Relaxed point defects in ZrSbIr (F-43m)

Each is one defect in a periodic cell, named by the atoms that it adds and removes. Nearby atoms may have rearranged, and its site needn't be the most stable one. Unless it was free, the lattice is the bulk crystal's, which may come from another functional.

One Zr vacancy (Ir16Sb16Zr15, charge -2, atomic moments summing to 1.5 μB), loosely relaxed in r2SCAN:
47
Lattice="-6.3297 6.3297 -6.3297 6.3297 6.3297 -6.3297 -6.3297 -6.3297 -6.3297" pbc="T T T"
Zr -6.338 3.176 -15.834
Ir -4.75 4.751 -14.252
Sb -9.567 0.006 -12.657
Zr -6.333 0.003 -12.66
Sb -3.103 0.002 -12.66
Sb -6.329 3.173 -12.662
Zr -3.163 3.161 -12.671
Sb -3.164 6.329 -12.659
Zr -9.492 3.165 -12.649
Ir -4.748 1.583 -11.08
Ir -1.581 4.738 -11.079
Ir -10.973 1.658 -11.004
Sb 0.003 0.005 -9.604
Zr -6.34 -3.172 -9.486
Zr -9.492 0.013 -9.498
Sb -6.328 0 -9.491
Zr -3.162 -0.007 -9.501
Sb -9.468 3.187 -9.475
Zr -6.328 3.173 -9.49
Sb -3.153 3.161 -9.501
Zr 0.019 3.157 -9.505
Zr -3.165 6.327 -9.492
Sb -0.001 6.331 -9.497
Zr 3.161 6.331 -9.496
Sb 3.149 9.507 -9.507
Ir 4.673 7.952 -7.967
Ir -4.749 -1.59 -7.912
Ir -7.903 1.584 -7.906
Ir -1.581 1.583 -7.923
Ir -4.7 4.718 -7.943
Ir 1.578 4.757 -7.906
Ir -1.581 7.91 -7.912
Sb -6.327 -3.275 -6.329
Zr -6.328 -0.014 -6.33
Sb -3.164 0.003 -6.333
Zr 0.001 0.004 -6.344
Sb -6.33 3.23 -6.329
Zr -3.165 3.171 -6.334
Sb -0.001 3.166 -6.331
Zr 3.161 3.167 -6.332
Ir -4.751 1.587 -4.753
Ir -1.581 4.751 -4.753
Ir -1.573 -1.573 -4.748
Ir 1.58 1.58 -4.745
Ir 4.678 4.699 -4.714
Sb 3.15 3.156 -3.157
Sb -0.001 0.003 -3.099

One Zr vacancy (Ir16Sb16Zr15, charge -1, atomic moments summing to 2.2 μB), relaxed in r2SCAN:
47
Lattice="-6.3297 6.3297 -6.3297 6.3297 6.3297 -6.3297 -6.3297 -6.3297 -6.3297" pbc="T T T"
Ir -4.74 4.744 -14.248
Sb -6.33 3.169 -12.66
Zr -3.158 3.158 -12.657
Sb -3.164 6.333 -12.66
Ir -11.055 1.601 -11.062
Ir -4.749 1.586 -11.077
Ir -1.589 4.744 -11.074
Ir -4.74 7.917 -11.075
Zr -9.501 -0.004 -9.505
Sb -6.329 0.003 -9.494
Zr -3.158 0.006 -9.505
Sb 0 0.002 -9.539
Zr -6.337 3.172 -9.491
Sb -3.17 3.171 -9.491
Zr -0.007 3.16 -9.502
Zr -3.171 6.336 -9.488
Sb 0.001 6.332 -9.497
Zr 0.008 9.501 -9.502
Ir -4.74 -1.585 -7.919
Ir -7.918 1.587 -7.919
Ir -1.589 1.588 -7.918
Ir -4.724 4.729 -7.933
Ir 1.581 4.745 -7.917
Ir -1.58 7.916 -7.917
Ir 4.726 7.931 -7.932
Sb -6.329 -3.206 -6.331
Zr -3.171 -3.172 -6.337
Zr -6.329 0.001 -6.332
Sb -3.164 0.002 -6.33
Zr 0 0.001 -6.332
Sb -6.329 3.211 -6.331
Zr -3.17 3.174 -6.327
Sb 0.001 3.166 -6.33
Zr 3.172 3.174 -6.337
Sb -3.215 6.331 -6.331
Zr 0 6.331 -6.332
Sb 3.216 6.331 -6.331
Ir -1.589 -1.586 -4.745
Ir -4.74 1.587 -4.745
Ir -1.58 4.746 -4.747
Ir 4.726 4.73 -4.731
Sb -3.171 -3.169 -3.171
Zr -3.158 -0.004 -3.158
Sb -3.159 3.162 -3.161
Zr 0.008 3.16 -3.161
Sb 3.171 3.172 -3.171
Sb 0.001 0.002 -3.121

One Sb vacancy (Ir16Sb15Zr16, charge -4, atomic moments summing to 0.6 μB), loosely relaxed in r2SCAN:
47
Lattice="-6.3297 6.3297 -6.3297 6.3297 6.3297 -6.3297 -6.3297 -6.3297 -6.3297" pbc="T T T"
Sb -6.334 6.322 -15.833
Ir -4.732 4.754 -14.257
Ir -7.913 1.588 -14.234
Zr -3.157 9.484 -12.841
Sb -9.507 0.006 -12.659
Sb -6.325 3.187 -12.665
Zr -3.165 3.159 -12.665
Sb -3.142 6.327 -12.657
Zr -6.294 6.361 -12.694
Zr -6.347 0.019 -12.646
Ir -7.913 -1.575 -11.075
Ir 1.497 1.526 -11.128
Ir -4.752 1.581 -11.082
Ir -1.584 4.735 -11.069
Ir -4.731 7.923 -11.093
Ir -1.584 11.068 -11.094
Sb -6.321 -0.004 -9.478
Zr -3.165 -0.004 -9.504
Zr -9.486 0.152 -9.49
Zr -6.506 3.164 -9.5
Sb -3.194 3.166 -9.499
Zr 0.078 3.165 -9.5
Sb -6.322 6.336 -9.518
Zr -3.165 6.332 -9.494
Sb -0.003 6.339 -9.495
Sb -3.158 9.495 -9.497
Zr 0.003 9.494 -9.499
Ir -4.731 -1.595 -7.904
Ir -7.845 1.51 -7.855
Ir -1.585 1.594 -7.929
Ir -4.754 4.747 -7.918
Ir 1.499 4.803 -7.87
Zr -6.348 6.309 -6.353
Sb -6.332 -3.171 -6.34
Zr -6.294 -0.031 -6.305
Sb -3.142 0.006 -6.338
Sb -6.325 3.144 -6.33
Zr -3.165 3.17 -6.335
Sb 0 3.172 -6.326
Sb 3.153 6.324 -6.337
Zr -3.157 -3.156 -6.155
Ir -1.515 -1.509 -4.813
Ir -4.732 1.575 -4.742
Zr -3.157 -0.15 -3.179
Sb -3.159 3.166 -3.168
Zr 0.01 3.165 -3.17
Ir -1.584 1.573 -1.594

One interstitial Zr atom (Ir16Sb16Zr17, charge +2, atomic moments summing to 1.4 μB), relaxed in r2SCAN:
49
Lattice="-6.3297 6.3297 -6.3297 6.3297 6.3297 -6.3297 -6.3297 -6.3297 -6.3297" pbc="T T T"
Sb -6.28 6.272 -15.768
Ir -4.761 4.757 -14.254
Sb -9.466 0.003 -12.655
Zr -6.334 0.005 -12.653
Zr -9.494 3.16 -12.662
Sb -6.343 3.158 -12.655
Zr -3.238 3.237 -12.737
Sb -3.16 6.34 -12.653
Zr -0.003 6.335 -12.657
Zr -3.158 9.481 -12.659
Sb -0.002 9.46 -12.658
Ir -4.729 1.58 -11.076
Zr -1.596 1.586 -11.074
Ir 1.553 1.568 -11.091
Ir -7.916 4.739 -11.08
Ir -1.574 4.73 -11.071
Ir -4.744 7.911 -11.077
Ir -1.564 11.092 -11.095
Zr -9.494 -0.004 -9.498
Sb -6.344 0.004 -9.499
Sb -9.487 3.154 -9.504
Zr -6.347 3.152 -9.506
Zr -3.151 6.351 -9.505
Sb -0.001 6.351 -9.496
Sb -3.155 9.49 -9.503
Zr 0.001 9.487 -9.497
Zr -3.239 -0.075 -9.418
Sb -3.222 3.229 -9.428
Zr 0.075 3.241 -9.415
Ir -4.76 -1.593 -7.902
Ir -7.916 1.579 -7.919
Ir -1.575 1.587 -7.925
Ir -4.751 4.753 -7.907
Ir 1.59 4.752 -7.906
Ir -1.581 7.912 -7.914
Sb -6.28 -3.111 -6.389
Zr -6.247 6.247 -6.416
Sb 3.115 6.269 -6.391
Sb -3.16 0.006 -6.317
Zr -0.002 0.001 -6.325
Zr -3.151 3.154 -6.308
Sb -0.001 3.161 -6.307
Ir -4.743 1.58 -4.747
Ir -1.581 4.744 -4.746
Zr -3.159 -0.001 -3.178
Sb -0.002 0.001 -3.201
Sb -3.155 3.155 -3.17
Zr 0.002 3.162 -3.171
Ir -1.563 1.562 -1.57

One interstitial Ir atom (Ir17Sb16Zr16, charge -3), loosely relaxed in r2SCAN:
49
Lattice="-6.3297 6.3297 -6.3297 6.3297 6.3297 -6.3297 -6.3297 -6.3297 -6.3297" pbc="T T T"
Sb -6.184 6.132 -15.649
Ir -7.934 1.595 -14.251
Ir -1.6 7.937 -14.247
Ir -4.656 4.652 -14.149
Sb -6.347 3.161 -12.657
Sb -3.165 6.347 -12.663
Sb -3.146 0.051 -12.646
Zr -3.096 3.106 -12.612
Sb -0.045 3.147 -12.642
Ir -10.988 1.602 -11.097
Ir -4.882 1.57 -11.073
Ir -1.578 4.881 -11.082
Ir -1.62 10.985 -11.117
Ir -1.226 1.277 -10.739
Sb -3.144 3.148 -9.555
Sb -3.177 -3.143 -9.496
Zr -9.492 -0.004 -9.495
Sb -6.387 -0.006 -9.49
Zr -3.244 0.034 -9.532
Zr -6.349 3.174 -9.502
Zr -0.02 3.235 -9.512
Sb 3.148 3.174 -9.501
Zr -3.178 6.354 -9.504
Sb -0.001 6.379 -9.496
Zr -0.002 9.479 -9.5
Ir -4.726 4.731 -7.966
Ir -4.796 -1.603 -7.895
Ir 1.604 4.803 -7.9
Ir -1.61 1.613 -7.819
Sb -3.174 0 -6.354
Zr -3.176 3.174 -6.369
Zr -3.196 -3.16 -6.338
Zr -6.333 0.025 -6.346
Zr 0 -0.001 -6.324
Sb -6.333 3.184 -6.343
Sb -0.002 3.178 -6.348
Zr 3.152 3.198 -6.344
Sb -3.184 6.334 -6.337
Zr -0.024 6.334 -6.342
Ir -1.604 -1.579 -4.765
Ir -4.753 1.596 -4.775
Ir 1.577 1.606 -4.769
Ir -1.598 4.747 -4.776
Zr -3.175 0.007 -3.197
Sb 0 -0.001 -3.218
Sb -3.168 3.168 -3.187
Zr -0.004 3.176 -3.194
Ir -1.58 1.583 -1.721
Zr -0.028 0.023 -0.075

One interstitial Sb atom (Ir16Sb17Zr16, charge +1), loosely relaxed in r2SCAN:
49
Lattice="-6.3297 6.3297 -6.3297 6.3297 6.3297 -6.3297 -6.3297 -6.3297 -6.3297" pbc="T T T"
Zr -6.327 3.201 -15.824
Zr -3.18 6.318 -15.836
Ir -7.93 1.603 -14.221
Ir -4.743 4.745 -14.245
Sb -9.5 0.01 -12.662
Zr -9.462 3.187 -12.732
Sb -6.326 3.167 -12.653
Zr -3.191 3.16 -12.664
Zr -6.329 6.309 -12.659
Sb -3.148 6.316 -12.662
Zr -6.333 0 -12.625
Sb -3.159 0 -12.649
Zr -3.163 9.481 -12.627
Ir -7.939 -1.57 -11.072
Ir -4.738 1.592 -11.085
Ir -7.891 4.736 -11.076
Ir -1.548 4.76 -11.109
Ir -4.734 7.878 -11.074
Ir 1.573 7.933 -11.07
Ir -1.569 11.076 -11.09
Sb 1.3 4.432 -10.969
Sb -6.337 -0.001 -9.515
Zr -3.163 -0.006 -9.509
Sb 0.011 0.01 -9.51
Zr -6.28 3.155 -9.491
Sb -3.145 3.178 -9.512
Sb -6.332 6.309 -9.501
Zr -3.174 6.311 -9.506
Zr 3.146 6.312 -9.5
Sb -3.159 9.479 -9.523
Sb 3.155 9.489 -9.499
Sb -9.347 3.078 -9.386
Sb -0.083 6.453 -9.389
Zr -0.086 3.068 -9.233
Ir -4.729 -1.575 -8.021
Ir -7.882 1.549 -7.887
Ir -1.661 1.505 -7.853
Ir -4.74 4.745 -7.912
Ir 1.589 4.757 -7.832
Sb -6.448 -3.284 -6.571
Zr -6.292 0.019 -6.387
Sb -3.144 0.013 -6.354
Sb -6.326 3.161 -6.326
Zr -3.181 3.158 -6.323
Sb -0.012 3.15 -6.254
Zr -6.325 6.296 -6.333
Ir -4.726 -4.725 -4.782
Zr -0.001 3.154 -3.23
Ir -1.64 1.514 -1.644

One interstitial Sb atom (Ir16Sb17Zr16, charge -1), loosely relaxed in r2SCAN:
49
Lattice="-6.3297 6.3297 -6.3297 6.3297 6.3297 -6.3297 -6.3297 -6.3297 -6.3297" pbc="T T T"
Zr -3.211 6.15 -15.793
Ir -1.633 1.63 -14.249
Ir -4.795 4.713 -14.221
Ir -1.492 7.782 -14.123
Sb -0.023 3.148 -12.66
Sb -6.346 3.169 -12.684
Sb -3.18 6.318 -12.652
Zr -6.43 0.03 -12.63
Sb -3.239 0.049 -12.611
Zr -3.184 3.179 -12.645
Zr -0.005 6.303 -12.641
Sb -0.016 9.483 -12.64
Ir 1.428 1.48 -11.181
Ir -4.758 1.598 -11.062
Ir -1.582 4.726 -11.061
Ir 1.532 7.942 -11.11
Ir -1.633 -1.59 -11.029
Sb -8.848 2.232 -10.421
Sb -6.345 -0.024 -9.49
Zr -3.182 0.014 -9.482
Sb -0.023 0.001 -9.512
Zr -6.237 3.161 -9.504
Sb -3.12 3.163 -9.496
Zr 0.085 3.163 -9.497
Zr -3.183 6.308 -9.513
Sb -0.021 6.326 -9.481
Zr 3.118 6.509 -9.539
Zr -0.047 9.491 -9.498
Sb 3.105 9.494 -9.498
Sb 3.849 4.131 -8.525
Ir -1.632 7.911 -7.963
Ir -4.794 -1.562 -7.945
Ir -1.582 1.599 -7.934
Ir -4.758 4.725 -7.935
Ir 1.432 4.842 -7.819
Zr -3.21 -3.134 -6.505
Zr -0.005 0.018 -6.356
Zr -3.183 3.147 -6.351
Sb -3.237 6.282 -6.378
Zr 6.223 6.29 -6.369
Sb -3.181 0.009 -6.343
Sb -0.021 3.179 -6.335
Zr 3.116 3.123 -6.15
Ir -1.493 -1.462 -4.879
Ir 1.532 1.55 -4.717
Ir -1.632 4.697 -4.748
Sb -0.017 0.02 -3.176
Zr -0.047 3.161 -3.169
Sb 3.106 3.161 -3.163

One interstitial Sb atom (Ir16Sb17Zr16, charge -3), loosely relaxed in r2SCAN:
49
Lattice="-6.3297 6.3297 -6.3297 6.3297 6.3297 -6.3297 -6.3297 -6.3297 -6.3297" pbc="T T T"
Sb -6.253 6.249 -15.742
Ir -7.914 1.58 -14.204
Ir -4.784 4.734 -14.235
Zr -9.49 3.158 -12.658
Zr -3.112 3.223 -12.708
Sb -3.17 6.355 -12.675
Zr -3.153 9.456 -12.671
Sb -9.509 0.02 -12.64
Sb -6.312 3.142 -12.64
Zr -6.338 6.316 -12.624
Ir -7.914 -1.542 -11.078
Ir -11.056 1.586 -11.084
Ir -4.767 1.585 -11.073
Sb -1.585 1.562 -11.083
Ir -7.908 4.705 -11.077
Ir -1.584 4.86 -11.079
Ir -4.745 7.908 -11.076
Ir -1.579 10.96 -11.076
Zr -9.492 0.002 -9.502
Sb -6.312 0.018 -9.517
Sb -9.509 3.141 -9.517
Zr -6.33 3.157 -9.501
Sb -6.319 6.313 -9.517
Zr -3.152 6.364 -9.486
Sb 0.007 6.352 -9.483
Sb -3.171 9.473 -9.482
Zr -0.01 9.456 -9.487
Zr -3.117 -0.053 -9.431
Sb -3.234 3.244 -9.413
Zr -0.048 3.216 -9.449
Ir -7.906 1.581 -7.955
Ir -4.787 -1.582 -7.92
Ir 1.618 4.734 -7.923
Ir -4.703 4.751 -7.904
Ir -1.587 1.581 -7.8
Sb -6.257 -3.088 -6.408
Sb 3.09 6.247 -6.412
Zr -6.379 6.275 -6.394
Zr -6.338 0.034 -6.343
Sb -3.171 -0.016 -6.303
Sb -6.321 3.144 -6.343
Zr -3.153 3.173 -6.293
Sb 0.006 3.174 -6.308
Zr 0.001 6.329 -6.33
Ir -4.746 1.582 -4.751
Zr -3.153 -0.012 -3.202
Sb -3.172 3.178 -3.184
Zr -0.01 3.172 -3.204
Ir -1.574 1.585 -1.703

One interstitial Sb atom (Ir16Sb17Zr16, charge -2, atomic moments summing to 0.7 μB), loosely relaxed in r2SCAN:
49
Lattice="-6.3297 6.3297 -6.3297 6.3297 6.3297 -6.3297 -6.3297 -6.3297 -6.3297" pbc="T T T"
Zr -3.2 6.151 -15.776
Ir -1.628 1.627 -14.244
Ir -4.798 4.703 -14.223
Ir -1.508 7.732 -14.068
Sb -0.016 3.143 -12.66
Sb -6.355 3.186 -12.679
Zr -6.425 0.033 -12.626
Sb -3.238 0.046 -12.615
Zr -3.184 3.171 -12.643
Sb -3.197 6.298 -12.631
Zr -0.003 6.291 -12.626
Sb -0.025 9.47 -12.644
Zr -3.201 9.438 -12.482
Ir 1.432 1.482 -11.179
Ir -4.761 1.596 -11.064
Ir -1.58 4.719 -11.054
Ir 1.529 7.951 -11.103
Ir -1.629 -1.584 -11.031
Sb -8.832 2.232 -10.418
Sb -6.355 -0.019 -9.474
Zr -3.185 0.017 -9.488
Sb -0.017 0.001 -9.517
Zr -6.267 3.164 -9.504
Sb -3.133 3.163 -9.497
Zr 0.088 3.164 -9.498
Zr -3.183 6.307 -9.507
Sb -0.014 6.326 -9.476
Zr -0.044 9.491 -9.498
Sb 3.107 9.491 -9.496
Sb 3.853 4.107 -8.543
Ir -4.799 -1.565 -7.956
Ir -1.626 7.908 -7.961
Ir -1.58 1.607 -7.942
Ir -4.76 4.727 -7.932
Ir 1.438 4.841 -7.82
Zr -3.196 -3.112 -6.501
Sb -3.198 0.031 -6.363
Zr -0.001 0.035 -6.371
Zr -3.184 3.154 -6.352
Sb -3.236 6.285 -6.376
Zr 6.228 6.287 -6.372
Sb -0.014 3.184 -6.334
Ir -1.506 -1.405 -4.931
Ir -1.627 4.697 -4.751
Ir 1.53 1.555 -4.708
Sb -0.024 0.017 -3.189
Zr -3.197 0.169 -3.226
Zr -0.044 3.162 -3.169
Sb 3.107 3.161 -3.163

Zr in place of one Ir atom (Ir15Sb16Zr17, charge +1, atomic moments summing to 1.4 μB), loosely relaxed in r2SCAN:
48
Lattice="-6.3297 6.3297 -6.3297 6.3297 6.3297 -6.3297 -6.3297 -6.3297 -6.3297" pbc="T T T"
Zr -6.337 3.165 -15.819
Zr -3.089 6.253 -15.721
Ir -4.728 4.723 -14.217
Ir -1.555 7.894 -14.21
Zr -0.13 12.527 -12.76
Zr -3.178 3.169 -12.665
Sb -0.064 3.229 -12.702
Zr -6.326 6.326 -12.659
Zr -3.163 9.493 -12.661
Sb -3.193 0.008 -12.648
Sb -6.305 3.155 -12.648
Sb -3.176 6.343 -12.639
Sb 0.01 9.469 -12.647
Zr -11.079 1.571 -11.159
Ir -4.748 1.58 -11.078
Ir -1.618 4.784 -11.062
Ir -4.746 7.909 -11.08
Zr -6.338 -3.159 -9.498
Sb -6.318 0.01 -9.506
Zr -3.169 -0.009 -9.492
Sb -0.027 -0.02 -9.472
Zr -6.329 3.172 -9.488
Sb -3.171 3.156 -9.506
Zr -3.159 6.323 -9.497
Sb 0.011 6.339 -9.507
Sb -3.181 9.476 -9.507
Zr -0.056 3.23 -9.416
Ir -4.726 -1.544 -7.941
Ir -1.606 1.597 -7.886
Ir -4.767 4.705 -7.944
Ir 1.568 4.767 -7.892
Ir -1.538 7.931 -7.949
Ir 4.704 7.894 -7.943
Zr -3.044 -3.037 -6.427
Sb -3.095 6.27 -6.376
Zr -6.331 0.01 -6.336
Sb -3.171 0.028 -6.318
Zr -3.159 3.153 -6.337
Sb 0.014 3.152 -6.317
Zr 0.016 6.322 -6.339
Ir -1.541 -1.539 -4.76
Ir 4.701 4.703 -4.761
Ir -4.745 1.58 -4.749
Ir -1.541 4.703 -4.733
Zr -3.157 -0.001 -3.161
Sb 0.017 0.016 -3.175
Sb -3.175 3.153 -3.178
Sb -3.148 -3.148 -3.147

Zr in place of one Ir atom (Ir15Sb16Zr17, charge -1, atomic moments summing to 1.5 μB), loosely relaxed in r2SCAN:
48
Lattice="-6.3297 6.3297 -6.3297 6.3297 6.3297 -6.3297 -6.3297 -6.3297 -6.3297" pbc="T T T"
Zr -3.152 6.294 -15.785
Ir -4.761 4.718 -14.21
Ir -1.576 7.913 -14.218
Zr -6.343 0.002 -12.659
Sb -3.18 0.008 -12.654
Sb -6.337 3.16 -12.653
Zr -3.18 3.166 -12.662
Sb -0.069 3.229 -12.726
Sb -3.188 6.339 -12.656
Zr -0.018 6.342 -12.667
Sb -0.011 9.486 -12.654
Zr -0.061 12.584 -12.718
Ir -4.758 1.583 -11.079
Zr 1.518 1.587 -11.097
Ir -1.629 4.788 -11.082
Ir 1.565 7.911 -11.081
Sb -6.345 0.009 -9.502
Zr -3.175 0 -9.493
Zr -6.343 3.163 -9.496
Sb -3.162 3.158 -9.503
Sb 3.168 3.186 -9.474
Zr -3.177 6.323 -9.495
Sb -0.012 6.333 -9.505
Zr 3.149 6.328 -9.493
Zr -0.018 9.487 -9.491
Sb 3.137 9.497 -9.504
Sb -0.047 -0.044 -9.445
Zr -0.024 3.226 -9.422
Ir -4.758 -1.542 -7.95
Ir -4.764 4.702 -7.952
Ir 4.687 7.911 -7.96
Ir -1.622 1.576 -7.868
Ir 1.561 4.777 -7.875
Ir -1.56 7.911 -7.942
Zr -3.128 -3.121 -6.359
Sb -3.149 6.298 -6.362
Sb -3.188 0.002 -6.321
Zr -0.014 -0.005 -6.318
Zr -3.179 3.158 -6.337
Sb -0.014 3.16 -6.315
Zr 3.15 3.167 -6.324
Ir -1.568 -1.558 -4.749
Ir 1.566 1.582 -4.745
Ir -1.574 4.723 -4.747
Ir 4.7 4.707 -4.748
Sb -0.01 0.008 -3.164
Zr -0.021 3.17 -3.176
Sb 3.14 3.157 -3.158

Zr in place of one Ir atom (Ir15Sb16Zr17, charge -3, atomic moments summing to 1.4 μB), loosely relaxed in r2SCAN:
48
Lattice="-6.3297 6.3297 -6.3297 6.3297 6.3297 -6.3297 -6.3297 -6.3297 -6.3297" pbc="T T T"
Zr -6.332 3.175 -15.822
Zr -3.144 6.3 -15.787
Ir -4.756 4.71 -14.203
Ir -1.557 7.92 -14.211
Sb -6.338 3.157 -12.651
Zr -3.16 3.167 -12.662
Sb -0.025 3.2 -12.665
Sb -3.179 6.342 -12.66
Sb -3.155 0.012 -12.649
Zr -11.038 1.537 -11.16
Ir -4.746 1.584 -11.079
Ir -1.625 4.795 -11.087
Ir 1.58 7.911 -11.077
Ir -1.615 11.039 -11.07
Zr -6.332 -3.162 -9.487
Sb -6.336 0.011 -9.507
Zr -3.152 -0.001 -9.494
Sb 0.001 0.009 -9.486
Zr -6.346 3.164 -9.497
Sb -3.153 3.155 -9.508
Zr -0.037 3.203 -9.454
Sb 3.15 3.167 -9.491
Zr -3.163 6.325 -9.499
Sb 0.01 6.324 -9.505
Zr 3.168 6.322 -9.488
Sb 3.156 9.496 -9.501
Ir -4.759 -1.534 -7.96
Ir -4.739 4.692 -7.964
Ir -1.536 7.905 -7.962
Ir -1.616 1.57 -7.872
Ir 1.595 4.787 -7.871
Zr -3.143 -3.135 -6.358
Zr -6.35 6.301 -6.355
Sb -3.102 6.264 -6.382
Zr -6.338 0.004 -6.338
Sb -3.177 -0.005 -6.322
Zr -0.008 -0.007 -6.334
Sb -6.323 3.168 -6.326
Zr -3.161 3.151 -6.337
Sb 0.01 3.158 -6.335
Zr 3.169 3.172 -6.336
Zr 0.005 6.327 -6.335
Ir -1.541 4.699 -4.751
Ir -1.551 -1.546 -4.739
Ir 1.579 1.585 -4.747
Sb 0.006 0.006 -3.161
Sb 3.159 3.162 -3.162
Ir -1.621 1.59 -1.623

Zr in place of one Ir atom (Ir15Sb16Zr17, charge +2, atomic moments summing to 1.9 μB), relaxed in r2SCAN:
48
Lattice="-6.3297 6.3297 -6.3297 6.3297 6.3297 -6.3297 -6.3297 -6.3297 -6.3297" pbc="T T T"
Sb -3.126 9.525 -15.783
Zr -3.059 6.217 -15.714
Ir -4.725 4.717 -14.218
Zr -9.362 3.295 -12.793
Zr -0.118 12.539 -12.776
Zr -3.181 3.172 -12.67
Sb -0.051 3.204 -12.697
Zr -6.333 6.322 -12.658
Sb -3.188 0.012 -12.648
Sb -6.303 3.151 -12.646
Sb -3.177 6.343 -12.641
Zr -11.064 1.592 -11.102
Ir -4.748 1.579 -11.081
Ir -7.873 4.784 -11.1
Ir -1.622 4.783 -11.058
Ir -4.748 7.909 -11.083
Ir -1.617 11.038 -11.099
Sb -6.312 0.013 -9.509
Zr -3.179 -0.009 -9.49
Sb -0.032 -0.027 -9.467
Sb -3.186 3.149 -9.511
Zr -6.315 3.171 -9.489
Zr -3.16 6.322 -9.504
Sb 0.013 6.346 -9.511
Zr -0.005 9.486 -9.491
Zr -0.109 3.269 -9.384
Ir -1.543 7.931 -7.955
Ir -4.723 -1.551 -7.949
Ir -7.876 1.561 -7.876
Ir -1.617 1.6 -7.879
Ir -4.77 4.712 -7.946
Ir 1.561 4.774 -7.885
Sb -3.117 6.282 -6.368
Zr -6.336 0.004 -6.339
Sb -3.177 0.024 -6.316
Sb -6.316 3.141 -6.317
Zr -3.159 3.154 -6.338
Sb 0.014 3.151 -6.311
Zr 3.17 3.17 -6.325
Zr 0.016 6.318 -6.34
Ir -4.747 1.578 -4.752
Ir -1.545 4.704 -4.729
Zr -3.16 0.003 -3.161
Sb 0.013 0.014 -3.186
Sb -3.179 3.142 -3.182
Sb 3.15 3.149 -3.193
Zr -0.005 3.169 -3.174
Ir -1.622 1.56 -1.624

Zr in place of one Ir atom (Ir15Sb16Zr17, charge -2, atomic moments summing to 0.7 μB), loosely relaxed in r2SCAN:
48
Lattice="-6.3297 6.3297 -6.3297 6.3297 6.3297 -6.3297 -6.3297 -6.3297 -6.3297" pbc="T T T"
Sb -6.36 6.274 -15.78
Ir -4.749 4.704 -14.205
Sb -3.155 0.006 -12.655
Sb -6.333 3.153 -12.655
Zr -3.156 3.159 -12.665
Zr -6.329 6.321 -12.657
Sb -3.171 6.334 -12.667
Zr -3.162 9.493 -12.663
Ir -4.744 1.579 -11.083
Ir -7.882 4.775 -11.079
Ir -1.611 4.783 -11.093
Ir -4.746 7.908 -11.081
Ir -1.612 11.037 -11.082
Zr 1.539 1.613 -11.05
Zr -9.48 -0.02 -9.479
Sb -6.333 0.007 -9.508
Zr -3.156 -0.003 -9.503
Sb -9.459 3.196 -9.465
Zr -6.331 3.161 -9.501
Sb -3.153 3.157 -9.505
Zr -0.021 3.199 -9.461
Sb -6.321 6.331 -9.495
Zr -3.159 6.32 -9.502
Sb 0.006 6.327 -9.502
Zr -0.002 9.485 -9.496
Ir -4.749 -1.543 -7.958
Ir -4.741 4.705 -7.957
Ir -7.882 1.582 -7.887
Ir -1.611 1.569 -7.878
Ir 1.597 4.786 -7.876
Ir -1.552 7.907 -7.947
Sb -6.361 -3.118 -6.389
Zr -3.15 -3.147 -6.352
Sb -3.14 6.3 -6.36
Zr -6.329 0.005 -6.341
Sb -3.172 -0.004 -6.328
Sb -6.321 3.167 -6.331
Zr -3.159 3.16 -6.341
Sb 0.006 3.161 -6.335
Zr -6.335 6.312 -6.349
Zr -0.002 6.326 -6.335
Ir -4.746 1.581 -4.754
Ir -1.552 4.715 -4.754
Zr -3.162 -0.002 -3.169
Sb -3.17 3.167 -3.173
Zr -0.002 3.166 -3.177
Sb 3.16 3.159 -3.164
Ir -1.613 1.579 -1.625

Zr in place of one Sb atom (Ir16Sb15Zr17, charge +3, atomic moments summing to 1.3 μB), relaxed in r2SCAN:
48
Lattice="-6.3297 6.3297 -6.3297 6.3297 6.3297 -6.3297 -6.3297 -6.3297 -6.3297" pbc="T T T"
Zr -3.174 6.253 -15.826
Ir -4.771 4.74 -14.231
Sb -9.46 0.006 -12.658
Sb -6.332 3.115 -12.663
Zr -3.167 3.167 -12.663
Sb -0.006 3.194 -12.662
Sb -3.209 6.335 -12.666
Zr -0.043 6.361 -12.697
Ir -1.577 -1.573 -11.072
Ir -4.727 1.566 -11.098
Ir -1.59 4.763 -11.098
Ir 1.557 7.919 -11.097
Ir -11.011 1.64 -11.024
Ir -7.955 4.688 -11.024
Sb -6.332 0 -9.549
Zr -3.167 0 -9.497
Sb -0.006 0.002 -9.469
Zr -9.455 3.165 -9.499
Zr -6.205 3.165 -9.499
Sb -3.147 3.166 -9.497
Zr -0.055 3.164 -9.5
Zr -3.167 6.329 -9.5
Sb -0.007 6.331 -9.528
Zr -0.008 9.495 -9.498
Sb 3.155 9.495 -9.497
Ir -7.955 1.64 -7.977
Ir 1.649 4.688 -7.977
Ir -7.907 -4.738 -7.907
Ir -4.772 -1.567 -7.924
Ir -1.59 1.566 -7.9
Ir -4.727 4.763 -7.9
Ir -1.576 7.901 -7.926
Zr -3.174 -3.162 -6.411
Zr 0.025 6.3 -6.364
Zr -6.307 -6.302 -6.306
Sb -3.209 -0.002 -6.329
Zr -0.042 -0.033 -6.302
Sb -0.007 3.136 -6.333
Sb -6.332 3.216 -6.332
Zr -3.167 3.163 -6.334
Zr 3.157 3.161 -6.257
Sb 3.199 6.327 -6.337
Ir -1.577 4.737 -4.762
Ir 1.557 1.566 -4.745
Zr -3.173 0.078 -3.173
Zr -0.008 3.165 -3.169
Sb 3.155 3.166 -3.167
Sb -0.002 0.002 -3.118
